Relaxed crystal structures

Ca6BiO8 (Fm-3m), relaxed in r2SCAN:
{"group": "Fm-3m", "cell": {"a": 9.632}, "sites": [["Ca", "24d", 0, 0.25, 0.25], ["Bi", "4a", 0, 0, 0], ["O", "8c", 0.25, 0.25, 0.25], ["O", "24e", 0.2325, 0, 0]]}

Ca2TiRuO6 (P21/c), relaxed in r2SCAN:
{"group": "P2_1/c", "cell": {"a": 5.37, "b": 5.474, "c": 9.335, "beta": 125}, "sites": [["Ca", "4e", 0.2607, 0.048, 0.7505], ["Ti", "2a", 0, 0, 0], ["Ru", "2d", 0.5, 0, 0.5], ["O", "4e", 0.1682, 0.0189, 0.2482], ["O", "4e", 0.2454, 0.7095, 0.0419], ["O", "4e", 0.3348, 0.206, 0.0416]]}

YBiRu2O7 (Imma), relaxed in r2SCAN:
{"group": "Imma", "cell": {"a": 7.214, "b": 7.269, "c": 10.261}, "sites": [["Y", "4a", 0, 0, 0], ["Bi", "4c", 0.25, 0.25, 0.25], ["Ru", "4b", 0, 0, 0.5], ["Ru", "4d", 0.25, 0.25, 0.75], ["O", "4e", 0, 0.25, 0.1168], ["O", "4e", 0, 0.25, 0.4214], ["O", "4e", 0, 0.25, 0.8336], ["O", "16j", 0.2101, 0.0437, 0.6234]]}

Cu3Ru4O12 (Im-3), relaxed in r2SCAN:
{"group": "Im-3", "cell": {"a": 7.341}, "sites": [["Cu", "6b", 0, 0.5, 0.5], ["Ru", "8c", 0.25, 0.25, 0.25], ["O", "24g", 0, 0.1783, 0.3156]]}

NiIrO4 (Cmmm), relaxed in r2SCAN:
{"group": "Cmmm", "cell": {"a": 6.187, "b": 6.416, "c": 3.068}, "sites": [["Ni", "2a", 0, 0, 0], ["Ir", "2c", 0.5, 0, 0.5], ["O", "4h", 0.2005, 0, 0.5], ["O", "4i", 0, 0.3074, 0]]}

LaIr2O6 (P-31m), relaxed in r2SCAN:
{"group": "P-31m", "cell": {"a": 5.264, "c": 5.112}, "sites": [["La", "1a", 0, 0, 0], ["Ir", "2d", "1/3", "2/3", 0.5], ["O", "6k", 0.3663, 0, 0.2927]]}

Ca2TiRuO6 (P21/c), relaxed in r2SCAN:
{"group": "P2_1/c", "cell": {"a": 7.672, "b": 5.351, "c": 5.473, "beta": 90.31}, "sites": [["Ca", "4e", 0.2463, 0.9899, 0.0501], ["Ti", "2c", 0, 0, 0.5], ["Ru", "2d", 0.5, 0, 0.5], ["O", "4e", 0.2464, 0.0817, 0.479], ["O", "4e", 0.041, 0.7072, 0.2915], ["O", "4e", 0.4557, 0.6977, 0.2987]]}
